Relaxed structures from a DFT study of these cases:
- N on O's site with added F near the interface of amorphous SiO2 on amorphous InGaZnO4 (model 2)
- N on O's site near the interface of amorphous SiO2 on amorphous InGaZnO4 (model 2)

They can include metastable forms and reference structures, such as a clean host or a free molecule. Learned potentials proposed many of the starting structures, and made any amorphous part.

A periodic cell (Ga20In20NO149Si35Zn20, charge +4, net moment 1 μB), relaxed in r2SCAN:
245
Lattice="11 0 0 0 11 0 0 0 26.7144" pbc="T T T"
O 4.717 3.084 0.015
In 10.868 9.078 0.049
O 6.904 1.297 0.139
O 1.192 6.918 0.097
O 3.567 9.135 0.15
O 7.281 3.759 0.582
Zn 10.791 3.45 0.681
O 6.632 6.782 0.67
O 6.675 9.391 0.79
O 9.52 10.597 0.804
Zn 5.705 0.014 0.863
Zn 2.726 7.654 1.142
Ga 2.486 10.495 1.157
O 9.788 7.999 1.476
Zn 10.89 6.412 1.646
Zn 2.581 2.41 1.744
O 3.81 6.248 1.681
O 4.099 0.154 1.846
O 1.454 9.087 1.818
O 9.108 5.437 1.939
O 1.176 3.91 2.026
O 9.803 2.488 2.144
Zn 10.438 0.62 2.19
In 8.351 9.386 2.174
O 1.449 0.85 2.32
In 5.624 6.663 2.495
In 8.097 3.594 2.726
O 3.676 3.297 2.986
In 2.758 5.148 3.108
O 1.151 6.634 3.152
O 7.249 7.884 3.249
Ga 8.492 6.46 3.428
O 6.728 2.277 3.538
Ga 4.565 10.35 3.527
O 9.027 10.907 3.474
O 6.934 5.266 3.564
Ga 1.548 8.432 3.599
O 3.489 8.823 3.698
O 6.395 10.421 3.656
In 0.274 3.067 3.756
Zn 1.931 0.558 4.243
Zn 4.897 2.521 4.201
O 4.525 6.298 4.339
O 9.686 4.183 4.432
Ga 7.418 0.832 4.455
O 9.642 7.244 4.546
O 3.827 0.69 4.594
O 0.861 9.863 4.643
O 1.66 4.505 4.95
Zn 6.962 8.79 5.021
O 0.587 1.559 5.207
In 0.062 5.958 5.189
Zn 10.028 10.897 5.163
Ga 5.926 5.32 5.261
Ga 3.846 7.748 5.354
O 1.877 7.611 5.495
O 8.767 1.385 5.663
O 4.682 3.913 5.745
O 5.132 9.12 5.856
O 6.772 6.902 6.07
O 8.299 9.775 6.068
O 6.217 1.193 6.163
Ga 2.887 4 6.306
O 7.264 4.381 6.256
Ga 1.423 9.219 6.333
In 9.154 3.324 6.379
In 4.478 0.134 6.554
O 2.763 2.237 6.873
O 9.798 5.415 6.886
O 4.113 6.841 6.994
O 10.991 10.781 7.04
Ga 0.975 1.658 7.223
Zn 6.175 3.001 7.182
Ga 8.012 5.988 7.155
O 2.816 9.973 7.198
Zn 7.771 0.671 7.371
Zn 5.722 7.87 7.45
O 10.852 3.037 7.582
Ga 8.664 9.118 7.702
O 2.18 4.936 7.785
O 0.258 8.722 7.752
N 10.574 9.85 7.942
O 8.014 2.464 8.144
Zn 0.247 4.777 8.294
O 8.322 7.501 8.32
Ga 3.144 6.355 8.433
O 4.561 0.547 8.625
Zn 3.289 2.208 8.802
O 5.3 3.232 8.873
O 7.31 5.331 8.859
O 7.955 10.325 8.922
O 1.537 1.216 8.995
O 5.337 8.653 9.098
In 3.52 9.71 9.171
O 10.591 6.226 9.37
O 2.313 7.674 9.475
Ga 5.787 4.763 9.777
O 4.352 5.965 9.786
Ga 8.765 6.008 9.842
Ga 8.584 2.689 9.876
O 9.909 1.439 10.101
Ga 0.626 7.434 10.219
Zn 9.528 10.587 10.206
In 5.39 1.46 10.355
Ga 0.645 1.946 10.421
In 6.861 8.951 10.472
O 9.137 4.296 10.609
O 3.64 2.543 10.713
O 10.956 9.127 10.719
O 1.052 3.727 10.823
O 3.27 10.53 11.004
O 7.292 2.065 11.108
O 8.184 7.172 11.159
Ga 4.008 6.955 11.36
O 5.866 10.673 11.382
Ga 2.749 3.805 11.625
O 6.077 4.828 11.594
O 8.454 9.814 11.692
In 1.469 10.134 11.845
Zn 10.614 4.655 11.854
O 0.168 6.628 11.971
O 5.55 7.886 11.964
O 0.811 1.1 12.07
O 3.115 5.565 12.224
O 2.894 8.203 12.234
In 9.672 8.231 12.417
Zn 6.978 3.42 12.589
In 7.373 0.393 12.681
In 6.916 6.365 12.794
In 4.367 9.748 12.76
Zn 1.585 7.115 13.235
O 2.648 3.329 13.392
O 0.439 8.917 13.504
O 6.099 2.021 13.559
O 10.453 3.687 13.617
O 8.074 4.7 13.585
O 9.019 0.734 13.807
In 0.923 2.147 13.849
O 2.473 10.474 13.797
O 8.45 7.388 13.911
O 5.688 10.612 14.146
In 3.496 4.995 14.279
O 5.321 6.149 14.312
Si 9.218 4.139 14.617
Si 1.225 9.864 14.62
Si 5.58 1.113 14.818
O 0.193 0.068 14.988
O 2.192 6.525 15.037
Si 9.54 10.985 15.115
O 9.01 9.469 15.182
O 4.084 1.485 15.285
O 8.491 2.96 15.43
Si 8.271 8.062 15.395
Si 5.364 7.148 15.628
O 6.67 8.069 15.631
O 4.105 8.172 15.572
O 1.586 2.511 15.7
O 9.808 5.137 15.76
O 1.592 8.979 15.896
O 6.596 1.262 16.07
Si 2.613 7.742 16.088
Si 3.094 2.407 16.164
O 3.862 3.953 16.155
O 9.149 0.679 16.502
Si 8.042 1.851 16.513
O 8.909 7.329 16.66
O 5.169 6.141 16.879
Si 9.375 5.861 17.16
Si 4.674 4.701 17.427
O 2.653 7.418 17.646
O 3.078 1.948 17.686
O 5.916 3.806 17.852
O 8.168 5.085 17.901
O 8.064 2.434 18.004
O 10.548 6.076 18.236
O 0.677 0.76 18.42
Si 7.399 3.803 18.519
O 3.644 4.828 18.632
Si 1.944 1.746 18.813
Si 2.599 7.865 19.215
O 1.33 3.158 19.297
O 9.809 9.741 19.283
O 2.994 9.411 19.451
Si 10.809 0.009 19.582
Si 10.865 6.507 19.775
O 1.132 7.498 19.751
O 2.836 1.045 19.97
O 7.362 3.773 20.124
O 3.638 6.993 20.072
Si 3.795 5.398 20.154
O 9.899 1.09 20.406
O 9.698 7.387 20.488
Si 2.526 10.557 20.508
O 0.143 5.134 20.61
Si 9.27 8.942 20.631
O 0.93 10.435 20.617
Si 1.252 3.951 20.703
O 5.26 5.163 20.708
O 2.676 4.653 21.042
O 7.677 8.983 20.997
Si 6.491 4.379 21.345
Si 9.363 0.532 21.835
O 0.983 2.822 21.843
O 9.794 9.923 21.881
O 7.742 0.475 21.97
O 3.157 10.459 21.969
O 7.384 5.434 22.15
Si 7.206 9.941 22.24
O 5.883 3.22 22.297
O 5.615 9.807 22.335
O 10.005 1.46 23.001
Si 4.367 10.565 22.996
Si 0.438 2.196 23.206
O 4.863 1.045 23.412
O 8.863 7.291 23.379
O 9.562 4.84 23.466
Si 8.235 5.792 23.453
Si 5.297 2.573 23.627
O 7.785 9.612 23.744
O 1.325 1.125 24.089
O 3.93 3.286 24.223
O 0.474 3.391 24.304
O 0.849 5.946 24.398
Si 8.849 8.565 24.365
O 3.823 9.86 24.351
Si 10.727 4.784 24.545
O 6.428 2.753 24.803
O 7.404 5.55 24.799
O 10.272 9.128 24.832
O 3.047 7.333 25.001
O 5.511 8.189 25.391
Si 3.955 8.634 25.358
Si 1.966 6.247 25.514
Si 1.127 1.228 25.691
Si 3.432 3.424 25.74
O 8.155 8.04 25.792
O 2.706 4.848 25.975
O 10.174 4.798 26.11
O 10.69 1.79 26.254
O 2.346 2.254 26.317
Si 6.318 2.789 26.416
O 1.392 10.78 26.393
Zn 8.854 1.073 26.544
Si 6.689 8.13 26.465
In 8.219 5.557 26.645

A periodic cell (Ga20In20NO149Si35Zn20, charge +3, net moment 2 μB), relaxed in r2SCAN:
245
Lattice="11 0 0 0 11 0 0 0 26.7144" pbc="T T T"
O 1.282 6.961 0.048
In 10.949 9.163 0.039
O 3.628 9.174 0.13
Zn 8.955 1.196 0.199
O 6.962 1.407 0.241
Zn 10.719 3.479 0.471
O 7.203 3.906 0.524
O 6.637 6.88 0.68
O 6.82 9.466 0.856
Zn 5.856 0.087 1.017
O 9.697 10.627 0.988
Zn 2.78 7.702 1.121
Ga 2.555 10.578 1.059
O 9.874 7.94 1.353
Zn 2.425 2.607 1.614
Zn 10.97 6.367 1.608
O 3.868 6.304 1.694
O 1.523 9.155 1.742
O 4.175 0.16 1.837
O 9.584 2.503 1.838
O 1.022 4.189 1.826
O 9.077 5.441 1.949
O 1.565 0.922 2.048
In 8.524 9.272 2.241
Zn 10.507 0.742 2.425
In 5.661 6.752 2.541
In 7.879 3.558 2.588
O 3.465 3.355 2.991
In 2.788 5.29 3.166
O 1.189 6.744 3.171
O 7.349 7.804 3.335
O 6.57 2.196 3.461
In 0.004 3.521 3.503
Ga 1.59 8.57 3.542
Ga 4.501 10.378 3.511
O 6.782 5.218 3.579
Ga 8.513 6.213 3.61
O 8.913 10.872 3.554
O 3.516 8.82 3.675
O 6.307 10.356 3.732
Zn 1.906 0.811 4.025
Zn 4.761 2.529 4.125
O 0.23 1.677 4.284
O 9.258 4.223 4.298
Ga 7.329 0.795 4.421
O 4.429 6.336 4.389
O 0.928 10.048 4.474
O 3.745 0.726 4.584
O 9.633 7.2 4.625
O 1.505 4.593 4.953
Zn 6.911 8.788 5.029
Zn 10.09 0.178 5.122
Ga 5.787 5.265 5.284
In 0.238 6.269 5.377
Ga 3.743 7.812 5.404
O 1.801 7.855 5.501
O 8.642 1.41 5.633
O 4.502 3.871 5.696
O 5.067 9.103 5.918
O 6.687 6.817 6.109
O 6.155 1.114 6.185
O 8.139 9.728 6.232
In 9.078 3.298 6.309
Ga 2.714 3.914 6.274
O 7.116 4.289 6.292
Ga 1.219 9.595 6.298
In 4.389 0.106 6.539
O 0.11 0.035 6.806
O 2.576 2.165 6.886
O 9.696 5.304 6.872
O 3.998 6.867 7.033
Zn 6.17 2.836 7.215
Ga 7.894 5.86 7.189
Zn 7.813 0.484 7.308
O 2.744 9.926 7.261
Zn 5.668 7.844 7.445
N 10.825 8.511 7.422
Ga 0.884 1.518 7.519
O 10.789 2.96 7.527
O 0.292 7.373 7.556
Ga 8.843 8.887 7.655
O 2.075 4.89 7.774
O 7.981 2.284 8.158
Zn 0.131 4.701 8.26
Ga 3.078 6.274 8.446
O 8.282 7.334 8.368
O 4.528 0.526 8.633
Zn 3.303 2.227 8.806
O 5.223 3.161 8.857
O 7.265 5.173 8.907
O 8.251 10.094 8.945
O 5.353 8.628 9.114
O 1.586 1.207 9.205
In 3.539 9.688 9.177
O 10.57 6.053 9.529
O 2.328 7.533 9.648
Ga 5.722 4.665 9.805
O 4.312 5.875 9.78
Ga 8.565 2.59 9.864
Ga 8.703 5.913 9.867
O 9.93 1.392 10.18
Ga 0.62 7.293 10.342
Zn 9.609 10.522 10.279
In 5.349 1.385 10.389
In 6.928 8.889 10.441
Ga 0.64 1.917 10.591
O 9.07 4.193 10.664
O 10.995 9.043 10.723
O 3.654 2.535 10.769
O 1.042 3.687 10.957
O 3.305 10.475 11.035
O 7.268 1.993 11.108
O 8.173 7.11 11.187
Ga 3.916 6.953 11.296
O 5.905 10.598 11.374
O 6.04 4.758 11.621
Ga 2.764 3.786 11.689
O 8.479 9.762 11.752
Zn 10.551 4.601 11.887
O 5.503 7.833 11.926
In 1.503 10.059 11.877
O 0.133 6.57 12.084
O 0.812 1.016 12.19
O 3.099 5.559 12.25
O 2.861 8.18 12.298
In 9.656 8.179 12.471
Zn 7.023 3.376 12.566
In 7.386 0.352 12.684
In 6.868 6.327 12.784
In 4.4 9.676 12.771
Zn 1.572 7.084 13.307
O 2.672 3.317 13.46
O 0.422 8.895 13.542
O 6.127 1.995 13.57
O 8.084 4.678 13.584
O 10.447 3.634 13.662
O 9.008 0.744 13.839
O 2.486 10.425 13.844
In 0.943 2.129 13.922
O 8.383 7.372 13.936
O 5.696 10.589 14.151
In 3.522 5 14.299
O 5.332 6.162 14.344
Si 9.211 4.125 14.639
Si 1.219 9.843 14.65
Si 5.595 1.092 14.821
O 0.191 0.052 15.023
O 2.195 6.496 15.089
Si 9.537 10.98 15.132
O 9.001 9.463 15.184
O 4.102 1.477 15.291
Si 8.24 8.069 15.409
O 8.474 2.977 15.487
O 4.09 8.175 15.58
O 9.82 5.153 15.748
Si 5.362 7.169 15.653
O 6.645 8.117 15.674
O 1.615 2.504 15.765
O 1.565 8.95 15.931
O 6.599 1.237 16.086
Si 2.608 7.732 16.116
Si 3.138 2.407 16.186
O 3.906 3.954 16.172
O 9.151 0.674 16.523
Si 8.036 1.839 16.543
O 8.88 7.329 16.666
O 5.188 6.16 16.902
Si 9.398 5.875 17.151
Si 4.701 4.715 17.446
O 3.147 1.951 17.71
O 2.683 7.417 17.671
O 5.948 3.833 17.882
O 8.228 5.065 17.906
O 8.052 2.411 18.039
O 10.584 6.137 18.203
O 0.714 0.788 18.404
Si 7.435 3.808 18.54
O 3.661 4.852 18.64
Si 1.979 1.771 18.811
Si 2.63 7.891 19.23
O 1.37 3.196 19.261
O 9.826 9.772 19.255
O 3.024 9.441 19.435
Si 10.831 0.036 19.558
Si 10.886 6.551 19.753
O 1.159 7.535 19.76
O 2.845 1.075 19.989
O 7.421 3.824 20.141
O 3.67 7.021 20.088
Si 3.817 5.424 20.162
O 9.923 1.126 20.367
O 9.717 7.427 20.462
Si 2.541 10.576 20.502
O 0.155 5.166 20.561
Si 9.287 8.982 20.613
O 0.946 10.444 20.587
Si 1.265 3.988 20.669
O 5.283 5.17 20.698
O 2.683 4.691 21.036
O 7.697 9.015 20.978
Si 6.538 4.434 21.352
Si 9.371 0.583 21.8
O 0.973 2.863 21.792
O 7.749 0.514 21.909
O 9.811 9.975 21.85
O 3.169 10.448 21.955
O 7.39 5.531 22.139
Si 7.226 9.982 22.22
O 5.966 3.259 22.295
O 5.636 9.83 22.3
O 9.998 1.529 22.953
Si 4.391 10.591 22.966
Si 0.427 2.265 23.17
O 4.88 1.085 23.321
O 9.624 4.972 23.361
Si 8.27 5.881 23.433
O 8.875 7.39 23.363
Si 5.342 2.592 23.597
O 7.807 9.69 23.724
O 1.348 1.198 24.002
O 3.981 3.329 24.162
O 0.464 3.474 24.246
O 0.933 6.018 24.334
O 3.861 9.916 24.333
Si 8.872 8.652 24.368
Si 10.765 4.899 24.466
O 6.454 2.719 24.79
O 7.476 5.59 24.786
O 10.292 9.214 24.83
O 3.154 7.375 24.956
Si 4.023 8.696 25.344
O 5.596 8.326 25.394
Si 2.046 6.308 25.466
Si 1.168 1.242 25.613
Si 3.466 3.465 25.674
O 8.187 8.102 25.784
O 2.775 4.901 25.91
O 10.183 4.935 26.017
O 10.741 1.794 26.169
O 2.356 2.322 26.219
O 1.494 10.782 26.239
Si 6.328 2.831 26.397
Si 6.743 8.237 26.501
O 4.721 3.104 26.684
In 8.252 5.694 26.66

A periodic cell (Ga20In20NO149Si35Zn20, charge +2, net moment 1 μB), relaxed in r2SCAN:
245
Lattice="11 0 0 0 11 0 0 0 26.7144" pbc="T T T"
In 10.974 9.162 0.041
O 1.309 6.959 0.059
O 3.646 9.175 0.131
Zn 8.99 1.193 0.23
O 6.997 1.397 0.222
Zn 10.736 3.476 0.508
O 7.238 3.892 0.516
O 6.667 6.873 0.669
O 6.853 9.457 0.856
Zn 5.892 0.08 1.004
O 9.731 10.616 1
Zn 2.803 7.707 1.142
Ga 2.583 10.583 1.07
O 9.883 7.922 1.322
Zn 2.43 2.578 1.644
Zn 10.986 6.371 1.63
O 3.907 6.302 1.66
O 4.212 0.182 1.815
O 1.549 9.163 1.755
O 9.597 2.483 1.853
O 1.033 4.166 1.868
O 9.109 5.418 1.954
O 1.589 0.9 2.083
In 8.556 9.256 2.257
Zn 10.521 0.722 2.475
In 5.691 6.753 2.533
In 7.892 3.539 2.598
O 3.562 3.366 2.904
In 2.842 5.268 3.132
O 1.267 6.772 3.14
O 7.381 7.787 3.328
O 6.589 2.177 3.467
Ga 4.557 10.407 3.494
In 0.011 3.495 3.556
O 6.795 5.198 3.569
Ga 8.521 6.167 3.633
Ga 1.684 8.617 3.563
O 3.604 8.835 3.619
O 8.944 10.866 3.558
O 6.357 10.352 3.729
Zn 1.906 0.77 4.086
Zn 4.776 2.534 4.119
O 0.231 1.639 4.31
O 9.254 4.209 4.325
O 4.463 6.338 4.347
Ga 7.356 0.791 4.446
O 0.925 10.021 4.538
O 3.772 0.736 4.565
O 9.682 7.167 4.569
O 1.541 4.572 4.907
Zn 6.975 8.775 5.036
Zn 10.079 0.098 5.183
In 0.383 6.334 5.204
Ga 5.769 5.257 5.289
Ga 3.837 7.818 5.389
O 1.939 7.876 5.451
O 4.464 3.866 5.646
O 8.666 1.401 5.657
O 5.122 9.117 5.918
O 6.725 6.824 6.066
O 6.188 1.077 6.209
O 8.297 9.689 6.16
Ga 2.702 3.903 6.292
O 7.048 4.271 6.306
In 9.065 3.289 6.37
Ga 1.185 9.512 6.392
In 4.383 0.127 6.538
O 2.58 2.142 6.877
O 0.087 10.993 6.888
O 9.548 5.227 7.042
O 4.12 6.787 6.978
Zn 6.164 2.805 7.249
Ga 7.812 5.84 7.234
O 0.223 7.032 7.223
O 2.759 9.963 7.231
Zn 7.859 0.453 7.335
Zn 5.731 7.853 7.439
Ga 0.875 1.513 7.528
O 10.851 3.007 7.504
N 0 8.324 7.553
Ga 8.995 8.861 7.607
O 2.094 4.907 7.771
O 7.972 2.291 8.168
Zn 0.111 4.796 8.293
Ga 3.094 6.33 8.38
O 8.284 7.376 8.36
O 4.533 0.54 8.636
Zn 3.291 2.232 8.823
O 5.18 3.195 8.852
O 8.335 10.104 8.86
O 7.179 5.263 8.955
O 5.406 8.646 9.092
O 1.578 1.23 9.22
In 3.565 9.666 9.154
O 2.312 7.773 9.29
Ga 0.466 7.819 9.451
O 10.634 6.202 9.64
Ga 5.654 4.694 9.824
O 4.226 5.92 9.806
Ga 8.739 5.965 9.828
Ga 8.546 2.633 9.872
O 9.909 1.443 10.201
Zn 9.598 10.579 10.274
In 5.327 1.368 10.413
In 6.973 8.874 10.413
Ga 0.627 1.931 10.611
O 9.117 4.244 10.566
O 10.992 9.154 10.641
O 3.662 2.551 10.791
O 1.027 3.688 10.993
O 3.347 10.478 11.022
O 7.247 2.026 11.113
O 8.129 7.109 11.162
Ga 3.963 6.908 11.38
O 5.941 10.585 11.356
O 5.977 4.778 11.646
Ga 2.737 3.77 11.722
O 8.51 9.739 11.722
In 1.527 10.042 11.835
Zn 10.532 4.647 11.899
O 5.507 7.837 11.956
O 0.837 1 12.185
O 2.836 8.146 12.221
O 3.097 5.534 12.293
In 9.69 8.094 12.408
O 10.881 6.415 12.507
Zn 6.955 3.381 12.589
In 7.408 0.326 12.669
In 6.88 6.333 12.795
In 4.405 9.657 12.75
Zn 1.52 7.007 13.19
O 2.674 3.292 13.493
O 0.425 8.957 13.453
O 6.139 1.956 13.584
O 8.072 4.671 13.572
O 10.385 3.513 13.661
O 2.529 10.399 13.826
O 9.002 0.699 13.852
In 0.933 2.105 13.932
O 8.302 7.464 13.917
O 5.707 10.548 14.139
In 3.515 4.994 14.323
O 5.338 6.165 14.366
Si 9.19 4.082 14.624
Si 1.232 9.832 14.596
Si 5.612 1.039 14.825
O 0.218 0.048 15.01
O 2.204 6.489 15.06
Si 9.565 10.964 15.146
O 4.127 1.442 15.308
O 9.028 9.458 15.293
Si 8.225 8.076 15.419
O 8.377 2.988 15.486
O 4.086 8.178 15.587
O 9.831 5.08 15.748
Si 5.359 7.174 15.671
O 1.629 2.46 15.781
O 6.638 8.125 15.753
O 1.542 8.928 15.881
O 6.619 1.152 16.095
Si 2.593 7.721 16.078
Si 3.154 2.377 16.185
O 3.915 3.929 16.178
O 9.211 0.721 16.517
Si 8.032 1.818 16.538
O 8.877 7.269 16.632
O 5.168 6.155 16.917
Si 9.409 5.832 17.129
Si 4.703 4.701 17.444
O 2.653 7.413 17.643
O 3.176 1.936 17.718
O 5.955 3.826 17.877
O 8.253 5.032 17.922
O 8.035 2.377 18.045
O 10.593 6.119 18.185
O 0.738 0.778 18.406
Si 7.438 3.784 18.536
O 3.673 4.824 18.651
Si 2.004 1.761 18.811
Si 2.625 7.881 19.198
O 9.843 9.767 19.25
O 1.392 3.185 19.265
O 3.022 9.431 19.415
Si 10.85 0.028 19.554
Si 10.891 6.536 19.732
O 1.163 7.521 19.754
O 2.861 1.062 19.996
O 7.41 3.807 20.14
O 3.676 7.019 20.055
Si 3.827 5.424 20.159
O 9.943 1.118 20.365
O 9.723 7.415 20.445
O 0.16 5.153 20.55
Si 2.555 10.56 20.494
Si 9.303 8.972 20.603
O 0.959 10.435 20.59
Si 1.279 3.984 20.667
O 5.289 5.19 20.719
O 2.69 4.7 21.039
O 7.713 9.011 20.971
Si 6.541 4.428 21.354
Si 9.394 0.574 21.797
O 0.993 2.859 21.794
O 9.827 9.963 21.844
O 7.772 0.509 21.906
O 3.192 10.418 21.943
O 7.415 5.502 22.149
Si 7.25 9.977 22.217
O 5.956 3.251 22.288
O 5.66 9.825 22.303
O 10.024 1.516 22.951
Si 4.406 10.577 22.963
Si 0.451 2.256 23.172
O 4.883 1.075 23.317
O 9.659 4.97 23.367
Si 8.297 5.869 23.438
O 8.89 7.383 23.352
Si 5.348 2.582 23.597
O 7.837 9.687 23.718
O 1.369 1.19 24.009
O 3.991 3.318 24.169
O 0.49 3.465 24.247
O 0.964 6.007 24.348
O 3.875 9.899 24.326
Si 8.899 8.644 24.361
Si 10.795 4.889 24.479
O 6.473 2.709 24.776
O 7.514 5.581 24.796
O 10.322 9.199 24.823
O 3.184 7.362 24.964
O 5.62 8.33 25.395
Si 4.045 8.689 25.351
Si 2.074 6.3 25.483
Si 1.19 1.242 25.623
Si 3.49 3.455 25.688
O 8.209 8.099 25.772
O 2.799 4.89 25.924
O 10.213 4.919 26.025
O 10.767 1.798 26.179
O 2.381 2.312 26.229
O 1.516 10.782 26.249
Si 6.362 2.822 26.386
Si 6.773 8.233 26.498
O 4.758 3.094 26.676
In 8.288 5.688 26.676

A periodic cell (Ga20In20NO149Si35Zn20, charge +1), relaxed in r2SCAN:
245
Lattice="11 0 0 0 11 0 0 0 26.7144" pbc="T T T"
In 8.384 5.789 0.025
In 10.986 9.071 0.004
O 3.557 9.077 0.139
Zn 9.03 1.199 0.228
O 6.997 1.467 0.206
Zn 10.782 3.536 0.53
O 7.252 3.958 0.51
O 6.702 6.916 0.705
Zn 5.878 0.155 0.95
O 6.798 9.493 0.865
O 9.738 10.58 0.969
Ga 2.561 10.511 1.072
Zn 2.66 7.574 1.187
O 9.722 7.863 1.215
O 3.939 6.256 1.636
Zn 2.462 2.516 1.682
O 4.209 0.14 1.787
O 9.609 2.464 1.841
O 1.46 9.166 1.787
O 1.101 4.041 1.916
O 9.084 5.362 2.015
O 1.608 0.85 2.111
Zn 10.713 6.61 2.218
In 8.496 9.267 2.228
Zn 10.561 0.689 2.438
In 5.688 6.728 2.545
In 7.875 3.482 2.556
O 3.614 3.325 2.924
O 1.455 6.802 2.954
In 2.845 5.214 3.106
O 7.428 7.719 3.388
O 6.602 2.115 3.462
Ga 4.581 10.383 3.467
O 8.972 10.837 3.543
In 10.989 3.494 3.57
O 6.752 5.129 3.588
Ga 1.696 8.604 3.598
O 3.617 8.829 3.624
Ga 8.459 6.045 3.724
O 6.383 10.303 3.732
Zn 1.921 0.753 4.117
Zn 4.802 2.49 4.147
O 9.97 6.947 4.229
O 0.247 1.639 4.324
O 9.186 4.122 4.333
Ga 7.389 0.745 4.444
O 4.461 6.301 4.358
O 3.804 0.699 4.569
O 0.949 10.018 4.596
O 1.522 4.574 4.933
Zn 6.976 8.754 5.059
Zn 10.134 0.078 5.164
Ga 5.754 5.207 5.307
O 1.908 7.823 5.395
Ga 3.809 7.781 5.378
In 0.325 6.24 5.56
O 8.688 1.338 5.67
O 4.472 3.82 5.678
O 5.134 9.058 5.911
O 6.732 6.754 6.07
O 6.219 1.012 6.219
O 8.346 9.578 6.176
Ga 2.698 3.872 6.285
O 7.06 4.217 6.332
In 9.061 3.243 6.376
In 4.415 0.058 6.534
Ga 1.185 9.487 6.462
O 0.085 0.008 6.909
O 2.549 2.116 6.866
O 9.604 5.273 6.883
O 4.081 6.78 6.985
Ga 7.826 5.79 7.247
O 2.803 9.895 7.239
Zn 7.917 0.354 7.328
Zn 6.189 2.73 7.271
Zn 5.724 7.805 7.43
Ga 0.849 1.529 7.543
O 0.616 6.984 7.461
O 10.812 3.027 7.569
N 0.071 8.386 7.625
Ga 9.119 8.755 7.615
O 2.121 4.815 7.818
O 7.994 2.224 8.171
Zn 0.105 4.83 8.329
Ga 3.041 6.316 8.373
O 8.288 7.301 8.366
O 4.526 0.533 8.632
Zn 3.284 2.226 8.806
O 5.202 3.151 8.868
O 8.375 10.018 8.853
O 7.208 5.174 8.958
O 5.42 8.646 9.065
O 1.574 1.233 9.226
In 3.581 9.661 9.171
Ga 0.511 7.783 9.447
O 2.397 7.714 9.493
O 10.615 6.181 9.722
Ga 5.649 4.674 9.823
O 4.232 5.888 9.773
Ga 8.555 2.607 9.872
Ga 8.718 5.953 9.855
O 9.91 1.411 10.223
Zn 9.625 10.537 10.252
In 5.323 1.378 10.404
In 6.98 8.883 10.384
Ga 0.625 1.92 10.621
O 9.105 4.217 10.589
O 10.994 9.103 10.677
O 3.646 2.548 10.787
O 1.014 3.679 11.009
O 3.331 10.466 11.036
O 7.251 2.015 11.116
O 8.097 7.107 11.17
Ga 3.852 6.957 11.287
O 5.932 10.585 11.344
O 5.977 4.758 11.646
Ga 2.734 3.783 11.708
O 8.505 9.74 11.718
Zn 10.529 4.659 11.893
O 5.442 7.835 11.905
In 1.513 10.024 11.859
O 0.837 0.994 12.199
O 3.069 5.556 12.259
O 2.803 8.162 12.296
In 9.672 8.089 12.404
In 7.406 0.328 12.65
Zn 6.982 3.384 12.582
O 10.843 6.402 12.585
In 6.823 6.35 12.775
In 4.398 9.649 12.75
Zn 1.482 7.027 13.231
O 2.671 3.318 13.49
O 0.388 8.967 13.491
O 6.142 1.964 13.578
O 8.056 4.697 13.583
O 10.364 3.509 13.669
O 8.975 0.708 13.866
In 0.93 2.119 13.927
O 8.243 7.5 13.906
O 2.503 10.415 13.853
O 5.69 10.556 14.137
In 3.502 5.03 14.297
O 5.316 6.198 14.374
Si 9.174 4.096 14.625
Si 1.206 9.848 14.618
Si 5.604 1.052 14.814
O 0.193 0.065 15.035
O 2.192 6.5 15.091
Si 9.541 10.979 15.16
O 4.121 1.465 15.297
O 9.004 9.474 15.317
Si 8.194 8.094 15.414
O 8.352 3.011 15.498
O 4.065 8.202 15.612
Si 5.338 7.199 15.684
O 1.623 2.478 15.778
O 9.827 5.082 15.755
O 6.614 8.152 15.777
O 1.518 8.942 15.906
O 6.598 1.167 16.097
Si 2.574 7.74 16.101
Si 3.15 2.399 16.176
O 3.906 3.952 16.172
O 9.187 0.742 16.529
Si 8.007 1.839 16.545
O 8.853 7.27 16.616
O 5.155 6.175 16.927
Si 9.393 5.843 17.124
Si 4.682 4.721 17.445
O 3.171 1.951 17.711
O 2.639 7.441 17.668
O 5.93 3.852 17.902
O 8.238 5.046 17.923
O 8.002 2.395 18.055
O 10.573 6.141 18.184
O 0.739 0.777 18.401
Si 7.419 3.808 18.551
O 3.643 4.848 18.646
Si 2.001 1.767 18.804
Si 2.602 7.899 19.225
O 9.839 9.772 19.242
O 1.38 3.188 19.257
Si 10.842 0.037 19.549
O 3.012 9.442 19.459
Si 10.867 6.548 19.734
O 1.133 7.542 19.767
O 2.859 1.073 19.993
O 3.643 7.026 20.08
O 7.408 3.849 20.156
Si 3.805 5.431 20.16
O 9.93 1.131 20.347
O 9.689 7.424 20.44
O 0.148 5.159 20.539
Si 2.541 10.583 20.524
Si 9.275 8.985 20.593
O 0.944 10.461 20.601
Si 1.262 3.982 20.663
O 5.276 5.207 20.703
O 7.681 9.044 20.946
O 2.676 4.693 21.038
Si 6.515 4.447 21.369
Si 9.379 0.589 21.781
O 0.976 2.849 21.779
O 9.802 9.976 21.828
O 7.755 0.543 21.867
O 3.155 10.462 21.985
O 7.348 5.513 22.215
Si 7.217 10.019 22.19
O 5.907 3.256 22.267
O 5.625 9.888 22.282
O 10.018 1.513 22.94
Si 4.382 10.617 22.997
Si 0.444 2.257 23.171
O 8.838 7.42 23.342
O 4.851 1.117 23.353
O 9.623 4.997 23.361
Si 8.269 5.899 23.478
Si 5.314 2.63 23.607
O 7.805 9.735 23.685
O 1.369 1.21 24.016
O 3.968 3.385 24.172
O 0.466 3.48 24.218
O 0.947 6.016 24.247
Si 8.861 8.691 24.344
O 3.888 9.939 24.371
Si 10.78 4.906 24.457
O 6.459 2.778 24.762
O 3.211 7.368 24.806
O 10.289 9.233 24.796
O 7.546 5.636 24.871
Si 2.05 6.383 25.372
O 5.586 8.33 25.416
Si 4.008 8.677 25.353
Si 1.208 1.266 25.637
Si 3.465 3.535 25.696
O 8.162 8.185 25.752
O 2.739 4.964 25.897
O 10.233 4.931 26.007
O 10.791 1.837 26.19
O 2.395 2.352 26.228
O 1.526 10.803 26.248
Si 6.364 2.907 26.375
Si 6.743 8.26 26.509
O 1.285 7.16 26.573
O 4.758 3.192 26.664
